Relaxed structures from a DFT study of these cases:
- the reaction C5H13O3Si* + H* → C5H14O3Si at a full inhibitor layer of trimethoxy(propyl)silane (bound by Si(nPr)(OMe)3 + H* → SiC5H13O2* + CH4O; 1.6 per nm²) on amorphous Ta2O5 with 4.7 OH per nm²
- the reaction C5H13O2Si* + H* → C3H8 + C2H6O2Si* at a full inhibitor layer of trimethoxy(propyl)silane (bound by Si(nPr)(OMe)3 + H* → SiC5H13O2* + CH4O; 1.6 per nm²) on amorphous Ta2O5 with 4.7 OH per nm²

They can include metastable forms and reference structures, such as a clean host or a free molecule. Learned potentials proposed many of the starting structures, and made any amorphous part.

A slab (C5H22O67SiTa24), relaxed in r2SCAN+rVV10 with the first 49 atoms held:
119
Lattice="11.1278 0 0 -0.443 11.4116 0 0 0 32.5" pbc="T T F"
H 3.724 9.519 6
H 2.882 7.387 6.176
O 2.842 9.295 6.318
O 2.924 6.495 6.567
H 0.595 9.244 6.573
H 1.854 0.684 7.546
O 0.745 9.534 7.479
H 6.773 5.905 7.679
O 9.882 7.999 7.74
O 7.698 6.181 7.752
O 4.599 10.291 7.785
O 2.536 0.328 8.125
O 4.84 5.154 8.054
Ta 2.679 9.712 8.248
Ta 3.183 6.081 8.387
O 7.596 0.341 8.471
O 9.711 10.951 8.577
H 5.228 4.593 8.747
O 1.61 5.16 8.701
O 10.525 2.332 8.774
O 10.202 5.142 8.752
Ta 9.133 6.652 8.841
O 3.209 7.957 8.753
Ta 5.841 0.005 9.033
O 1.934 2.64 8.963
Ta 10.502 9.309 9.037
O 4.866 1.625 9.154
Ta 9.224 1.087 9.33
Ta 0.371 3.85 9.551
O 7.918 2.576 9.663
O 1.227 9.525 9.707
Ta 3.028 1.444 9.814
O 8.508 8.423 9.819
O 3.427 10.754 9.916
O -0.254 7.551 10.129
O 3.652 5.793 10.381
O 8.093 5.995 10.474
O 5.946 4.169 10.618
O 5.814 10.594 10.649
Ta 7.89 4.029 10.814
O 9.86 3.814 10.904
O 9.649 0.663 11.041
O 5.704 8.032 10.97
O 10.435 9.963 11.014
O 1.763 1.004 11.234
O 3.557 2.826 11.165
O 1.224 3.877 11.188
Ta 7.494 7.897 11.373
O 2.809 8.551 11.393
Ta 0.811 8.501 11.507
Ta 4.326 4.614 11.557
Ta 4.385 9.485 11.61
Ta 0.199 0.025 12.237
O 1.333 6.735 12.224
O -0.047 2.047 12.549
O 7.702 9.379 12.493
O 8.04 3.637 12.631
O 3.789 11.114 12.553
Ta 1.994 2.675 12.718
O 10.317 8.055 12.75
O 1.014 10.024 12.699
O 5.418 5.504 12.844
Ta 10.05 3.574 13.041
O 2.933 4.574 12.972
O 7.801 6.796 12.96
O 10.345 5.42 13.055
O 4.734 8.825 13.33
O 3.576 2.157 13.628
O 9.664 11.105 13.684
O 1.564 0.85 13.782
Ta 1.465 5.792 13.759
O 0.891 3.83 13.941
Ta 3.39 0.235 14.094
Ta 9.653 7.022 14.131
Ta 8.146 10.174 14.193
O 6.674 11.307 14.191
Ta 6.533 5.88 14.311
O 2.842 6.849 14.537
O 9.495 3.104 14.764
O 2.818 9.864 14.922
O 8.408 5.629 15.04
O 0.181 6.667 14.99
O 8.691 8.481 14.974
Ta 3.948 8.346 15.094
O 5.626 7.154 15.208
O 6.262 4.362 15.364
O 4.67 0.663 15.467
Ta 8.034 3.695 15.921
O 5.431 9.619 15.896
Ta 6.426 0.277 16.057
O 7.248 1.947 16.159
O 7.929 10.72 16.181
H 5.889 9.096 16.586
H 8.215 10.185 16.926
O 3.629 7.94 16.955
H 7.637 7.101 17.24
O 8.5 4.145 17.522
O 6.191 0.006 17.902
H 6.389 6.024 17.883
H 2.58 10.247 17.918
C 6.93 6.956 18.056
O 6.05 8.089 18.105
Si 4.425 8.003 18.373
H 5.331 10.698 18.416
H 4.18 5.66 18.916
H 7.479 6.878 18.994
O 4.161 9.486 19.043
C 2.882 10.124 18.961
H 2.97 11.102 19.431
C 3.953 6.588 19.457
H 2.125 9.541 19.489
H 2.863 6.589 19.571
H 5.717 6.64 20.711
C 4.631 6.576 20.832
H 4.626 4.43 21.115
H 4.338 7.471 21.389
C 4.29 5.329 21.636
H 3.211 5.242 21.783
H 4.763 5.343 22.619

A molecule (C5H14O3Si), relaxed in r2SCAN+rVV10:
23
C5H14O3Si
O -0.322 2.271 -0.315
H 0.223 2.613 -1.024
Si 0.15 0.843 0.331
C -2.261 -1.945 -1.719
C -1.263 -0.821 -1.477
C -1.063 -0.515 0.011
H -3.24 -1.691 -1.306
H -2.389 -2.149 -2.784
H -1.932 -2.869 -1.238
H -0.301 -1.081 -1.932
H -1.601 0.085 -1.99
H -2.02 -0.239 0.469
H -0.735 -1.417 0.541
C 2.366 -0.611 -0.056
O 1.612 0.551 -0.361
H 3.345 -0.515 -0.525
H 1.88 -1.511 -0.446
H 2.502 -0.728 1.023
C 1.044 1.99 2.58
O 0.271 0.976 1.953
H 2.098 1.917 2.297
H 0.676 2.984 2.31
H 0.959 1.861 3.658

A slab (C7H28O70Si2Ta24), relaxed in r2SCAN+rVV10 with the first 49 atoms held:
131
Lattice="11.1278 0 0 -0.443 11.4116 0 0 0 32.5" pbc="T T F"
H 3.724 9.519 6
H 2.882 7.387 6.176
O 2.842 9.295 6.318
O 2.924 6.495 6.567
H 0.595 9.244 6.573
H 1.854 0.684 7.546
O 0.745 9.534 7.479
H 6.773 5.905 7.679
O 9.882 7.999 7.74
O 7.698 6.181 7.752
O 4.599 10.291 7.785
O 2.536 0.328 8.125
O 4.84 5.154 8.054
Ta 2.679 9.712 8.248
Ta 3.183 6.081 8.387
O 7.596 0.341 8.471
O 9.711 10.951 8.577
H 5.228 4.593 8.747
O 1.61 5.16 8.701
O 10.525 2.332 8.774
O 10.202 5.142 8.752
Ta 9.133 6.652 8.841
O 3.209 7.957 8.753
Ta 5.841 0.005 9.033
O 1.934 2.64 8.963
Ta 10.502 9.309 9.037
O 4.866 1.625 9.154
Ta 9.224 1.087 9.33
Ta 0.371 3.85 9.551
O 7.918 2.576 9.663
O 1.227 9.525 9.707
Ta 3.028 1.444 9.814
O 8.508 8.423 9.819
O 3.427 10.754 9.916
O -0.254 7.551 10.129
O 3.652 5.793 10.381
O 8.093 5.995 10.474
O 5.946 4.169 10.618
O 5.814 10.594 10.649
Ta 7.89 4.029 10.814
O 9.86 3.814 10.904
O 9.649 0.663 11.041
O 5.704 8.032 10.97
O 10.435 9.963 11.014
O 1.763 1.004 11.234
O 3.557 2.826 11.165
O 1.224 3.877 11.188
Ta 7.494 7.897 11.373
O 2.809 8.551 11.393
Ta 4.353 9.533 11.525
Ta 4.329 4.611 11.555
Ta 0.782 8.43 11.562
Ta 0.202 0.002 12.237
O 1.27 6.779 12.443
O -0.049 2.034 12.549
O 7.704 9.401 12.47
O 3.76 11.113 12.534
O 7.99 3.515 12.595
Ta 1.943 2.71 12.706
O 10.219 8.069 12.718
O 0.992 9.993 12.717
O 5.376 5.498 12.884
Ta 10.001 3.564 13.04
O 2.926 4.58 12.968
O 9.989 5.409 12.987
O 7.69 6.816 12.983
O 4.886 8.966 13.308
O 3.569 2.207 13.628
O 9.655 11.107 13.687
O 1.581 0.858 13.794
O 0.803 3.906 13.846
Ta 1.681 5.786 14.022
Ta 3.417 0.318 14.089
Ta 9.616 6.984 14.083
Ta 8.148 10.147 14.188
O 6.613 11.216 14.241
O 2.989 7.185 14.337
Ta 6.481 5.898 14.357
O 9.46 3.148 14.792
O 0.124 6.62 14.931
Ta 4.122 8.524 14.932
O 8.64 8.469 14.959
O 2.887 9.962 14.984
O 8.329 5.664 15.104
O 5.625 7.199 15.29
O 6.219 4.363 15.391
O 4.709 0.738 15.476
O 2.341 5.239 15.784
Ta 8.019 3.75 15.951
Ta 6.449 0.318 16.088
O 5.356 9.63 16.12
O 7.266 1.975 16.175
O 7.929 10.732 16.193
H 4.071 3.301 16.526
H 5.832 9.099 16.796
H 8.266 10.245 16.949
H 0.136 4.872 17.109
Si 2.78 5.845 17.196
O 3.513 7.37 17.165
H 7.569 7.083 17.503
H 2.187 9.912 17.532
C 4.058 3.503 17.597
O 8.5 4.17 17.562
O 3.933 4.906 17.849
H 6.199 6.015 17.871
O 6.183 0.107 17.953
H 5 3.171 18.033
H 3.236 2.955 18.068
C 0.276 5.331 18.088
O 1.488 6.091 18.141
C 6.751 6.898 18.197
O 5.904 8.067 18.209
H 10.567 6.001 18.278
H 5.204 10.809 18.35
Si 4.295 7.974 18.523
C 2.567 10.054 18.546
O 3.904 9.556 18.656
H 2.595 11.118 18.774
H 0.286 4.554 18.855
H 7.152 6.727 19.197
H 1.907 9.55 19.257
H 4.358 6.047 20.007
C 3.934 7.053 20.08
H 2.854 6.906 20.18
H 5.57 7.942 21.191
C 4.494 7.782 21.311
H 4.05 8.779 21.384
H 4.707 6.022 22.557
C 4.234 7.006 22.595
H 3.163 6.85 22.744
H 4.623 7.533 23.468
